Relaxed surfaces of AsI3 (R-3)

Miller indices refer to the conventional cell with roughly a = 7.2 Å, c = 21.4 Å. A slab's termination, or an adsorbate's site, needn't be the most stable one. Unless it was free, the lattice is the bulk crystal's, which may come from another functional.

A (11-26) slab (10 As and 30 I atoms), relaxed in r2SCAN+rVV10:
40
Lattice="10.5015 0 0 -4.7136 11.2375 0 0 0 29.544" pbc="T T F"
I 0.299 4.303 6.677
I 7.785 5.356 9.108
I 9.299 1.666 9.24
As -0.409 4.174 9.153
I 5.977 9.084 9.303
I 1.046 7.142 9.983
As -1.283 8.363 9.977
I -0.489 10.817 10.083
I 4.605 6.364 11.845
I 3.073 10.074 11.837
I 6.16 2.612 11.904
As 5.425 8.905 11.893
As 9.199 1.684 12.512
I -1.975 7.95 12.458
I 1.055 0.462 12.636
I -0.411 4.153 12.606
I 3.164 3.49 14.376
I -0.031 11.07 14.418
As 5.564 2.351 14.491
I 1.535 7.234 14.462
I 8.55 1.402 15.082
As 4.521 6.284 15.053
I 5.403 8.803 15.125
I 6.922 5.146 15.167
I -0.006 4.482 16.938
I -1.471 8.173 16.908
As 0.886 6.952 17.032
I 1.559 0.685 17.086
I 3.925 6.023 17.64
I 5.48 2.271 17.699
I 2.299 9.799 17.707
As -0.053 10.968 17.651
I 5.86 9.055 19.461
As 0.866 0.272 19.567
I 9.039 1.493 19.561
I -0.605 10.788 20.241
I 0.786 6.969 20.304
I 2.301 3.28 20.436
As -0.007 4.461 20.391
I -0.715 4.332 22.867
